Relaxed surfaces of CsPbF3 (R3c)

Miller indices refer to the conventional cell with roughly a = 6.8 Å, c = 16.1 Å. A slab's termination, or an adsorbate's site, needn't be the most stable one. Unless it was free, the lattice is the bulk crystal's, which may come from another functional.

A (01-12) slab (6 Cs, 18 F and 6 Pb atoms), relaxed in r2SCAN+rVV10 with the first 10 atoms held:
30
Lattice="6.5816 0 0 0 6.8669 0 0 0 28.3629" pbc="T T F"
F 1.551 1.294 12.937
F 4.842 2.139 12.937
Pb 3.473 0 13.021
Pb 0.183 3.433 13.021
F 5.273 5.142 13.509
F 1.983 5.159 13.509
F 3.333 0.414 15.298
F 0.042 3.02 15.298
Cs 0.286 0 15.426
Cs 3.577 3.433 15.426
Pb 6.533 3.436 8.27
Pb 3.242 6.865 8.27
F 1.581 5.119 8.686
F 4.871 5.181 8.686
F 4.879 1.676 8.756
F 1.588 1.758 8.756
F 6.467 3.51 10.46
F 3.176 6.79 10.46
Cs 6.572 0 10.609
Cs 3.281 3.433 10.609
Pb 3.753 0.024 17.831
Pb 0.462 3.409 17.831
F 5.182 4.819 17.784
F 1.891 5.481 17.784
F 2.178 1.657 18.347
F 5.468 1.776 18.347
Cs 3.746 3.554 20.056
F 0.417 3.79 20.075
F 3.708 6.51 20.075
Cs 0.455 6.747 20.056

A (11-20) slab (8 Cs, 24 F and 8 Pb atoms), relaxed in r2SCAN+rVV10 with the first 16 atoms held:
40
Lattice="6.5816 0 0 -0.5829 9.4938 0 0 0 30.1311" pbc="T T F"
F 2.957 9.37 12.935
Cs 0.005 0.004 13.349
Pb 3.108 2.346 13.349
Cs -0.286 4.751 13.349
Pb 2.817 7.093 13.349
F 3.249 4.623 13.763
F 5.031 2.262 14.643
F 1.017 7.581 15.074
F 4.308 7.581 15.057
F 1.74 2.262 15.488
F -0.042 4.623 16.368
Cs 3.296 0.004 16.782
Pb 6.399 2.346 16.782
Cs 3.005 4.751 16.782
Pb 6.108 7.093 16.782
F -0.333 9.37 17.196
F 1.816 2.465 9.003
F 3.853 7.209 9.142
Pb 6.337 2.453 9.849
Pb 5.964 7.21 9.908
Cs 3.135 0.102 10.054
F 6.24 4.821 10.231
Cs 2.847 4.813 10.26
F 6.415 0.078 10.371
F 4.569 2.664 11.617
F 1.093 7.253 11.637
F 0.98 2.559 11.697
F 4.774 7.002 11.822
F 1.483 7.002 18.309
F 4.271 2.559 18.434
F 1.278 2.664 18.514
F 4.384 7.253 18.494
F 3.124 0.078 19.76
F 2.949 4.821 19.9
Cs 6.138 4.813 19.871
Cs 6.426 0.102 20.077
Pb 2.674 7.21 20.223
Pb 3.047 2.453 20.282
F 0.562 7.209 20.989
F 5.107 2.465 21.128

A (01-12) slab (6 Cs, 18 F and 6 Pb atoms), relaxed in r2SCAN+rVV10 with the first 10 atoms held:
30
Lattice="6.5816 0 0 0 6.8669 0 0 0 28.8315" pbc="T T F"
F 0.333 3.847 12.937
F 3.624 6.453 12.937
Cs 0.578 0 13.064
Cs 3.869 3.433 13.064
F 2.134 1.294 15.322
F 5.424 2.139 15.322
Pb 4.056 0 15.406
Pb 0.766 3.433 15.406
F 5.856 5.142 15.895
F 2.565 5.159 15.895
F 3.439 0.348 8.245
F 0.149 3.086 8.245
Cs 0.461 0.211 8.397
Cs 3.751 3.223 8.397
F 5.105 4.608 10.515
F 1.814 5.692 10.515
Pb 0.539 3.476 10.581
Pb 3.829 6.824 10.581
F 5.702 1.673 10.907
F 2.411 1.76 10.907
Cs 0.774 0.025 17.792
F 4.036 0.163 17.822
F 0.745 3.27 17.822
Cs 4.065 3.408 17.792
F 2.399 5.149 19.597
F 5.69 5.151 19.597
F 2.409 1.727 19.728
F 5.7 1.706 19.728
Pb 4.051 0 20.053
Pb 0.76 3.434 20.053

A (10-14) slab (8 Cs, 24 F and 8 Pb atoms), relaxed in r2SCAN+rVV10 with the first 16 atoms held:
40
Lattice="6.8669 0 0 0 9.5117 0 0 0 29.1225" pbc="T T F"
Pb 3.433 1.546 12.845
Pb 3.433 6.302 12.845
Cs 0 3.953 12.889
Cs 0 8.709 12.889
F 3.847 3.81 13.125
F 3.02 8.566 13.125
F 1.725 1.942 14.363
F 5.142 6.698 14.363
F 4.728 1.344 14.759
F 2.139 6.1 14.759
Pb 0 1.344 16.13
Pb 0 6.1 16.13
Cs 3.433 3.751 16.174
Cs 3.433 8.507 16.174
F 6.453 3.609 16.41
F 0.414 8.365 16.41
F 4.666 1.658 8.811
F 2.201 6.413 8.811
Pb 6.811 1.737 9.509
Pb 0.056 6.493 9.509
Cs 3.5 4.074 9.796
Cs 3.367 8.83 9.796
F 6.583 4.063 9.932
F 0.284 8.819 9.932
F 1.715 2.039 11.177
F 5.151 6.795 11.177
F 5.716 1.568 11.428
F 1.151 6.324 11.428
F 2.033 1.463 17.688
F 4.834 6.219 17.688
F 5.398 1.167 17.901
F 1.469 5.923 17.901
F 3.594 3.759 19.171
F 3.273 8.515 19.171
Cs 6.801 3.687 19.378
Cs 0.066 8.443 19.378
Pb 3.333 1.34 19.525
Pb 3.534 6.096 19.525
F 1.314 1.35 20.439
F 5.553 6.106 20.439

A (12-32) slab (10 Cs, 30 F and 10 Pb atoms), relaxed in r2SCAN+rVV10 with the first 21 atoms held:
50
Lattice="9.5117 0 0 -4.1508 10.4349 0 0 0 28.2519" pbc="T T F"
F 0.265 7.241 11.948
F 3.354 9.606 12.513
Cs 0.205 4.226 12.56
Cs 4.961 4.226 12.56
F -2 9.368 13.034
F 4.617 0.766 13.328
F -2.202 5.988 13.317
Pb 2.352 1.166 13.627
Pb 7.108 1.166 13.627
F 3.152 6.498 13.577
F -0.139 1.038 14.109
F 2.95 3.402 14.675
Cs 0.407 8.458 14.722
Cs 5.163 8.458 14.722
F 7.108 3.164 15.196
F 0.063 4.997 15.489
F 2.756 10.219 15.478
F 2.749 0.295 15.739
Pb 2.554 5.398 15.788
Pb 7.31 5.398 15.788
F 4.819 5.269 16.271
F 2.529 0.922 9.036
F 7.295 0.824 9.167
Pb 7.351 3.06 9.335
Pb 2.587 3.116 9.358
F 0.252 2.942 9.766
F 5.005 2.921 9.842
Cs 4.845 0.067 10.457
Cs 0.142 0.127 10.569
F -1.991 5.165 10.657
F 2.645 5.142 10.975
F 2.598 2.329 11.425
F 7.484 2.427 11.466
Pb -2.025 7.246 11.476
Pb 2.796 7.32 11.527
F 5.088 7.185 11.616
Cs 4.737 2.274 16.743
F -1.846 7.853 16.699
Cs 0.05 2.311 16.798
F 2.921 7.705 16.825
F 2.351 4.063 17.637
F 5.289 9.366 17.695
F 0.519 9.245 17.76
F 7.667 4.532 17.852
Pb -1.834 9.599 18.02
Pb 2.868 9.563 17.962
Cs 0.436 6.386 18.804
Cs 5.237 6.522 18.903
F -1.861 7.974 19.518
F 2.837 8.028 19.547
